Relaxed crystal structures

AmCl3 (P63/m), relaxed in r2SCAN:
{"group": "P6_3/m", "cell": {"a": 7.425, "c": 4.243}, "sites": [["Am", "2c", "1/3", "2/3", 0.25], ["Cl", "6h", 0.3894, 0.0855, 0.25]]}

LaCl3 (P63/m), relaxed in HSE06:
{"group": "P6_3/m", "cell": {"a": 7.556, "c": 4.375}, "sites": [["La", "2c", "1/3", "2/3", 0.25], ["Cl", "6h", 0.3919, 0.0864, 0.25]]}

Li3Cl (P63/m), relaxed in r2SCAN:
{"group": "P6_3/m", "cell": {"a": 6.744, "c": 5.693}, "sites": [["Cl", "2c", "1/3", "2/3", 0.25], ["Li", "6h", 0.2009, -0.0812, 0.25]]}

Li3S (P63/m), relaxed in r2SCAN:
{"group": "P6_3/m", "cell": {"a": 6.083, "c": 3.807}, "sites": [["S", "2c", "1/3", "2/3", 0.25], ["Li", "6h", 0.3653, 0.0848, 0.25]]}

Li3Se (P63/m), relaxed in r2SCAN:
{"group": "P6_3/m", "cell": {"a": 6.275, "c": 4.016}, "sites": [["Se", "2c", "1/3", "2/3", 0.25], ["Li", "6h", 0.3582, 0.0904, 0.25]]}
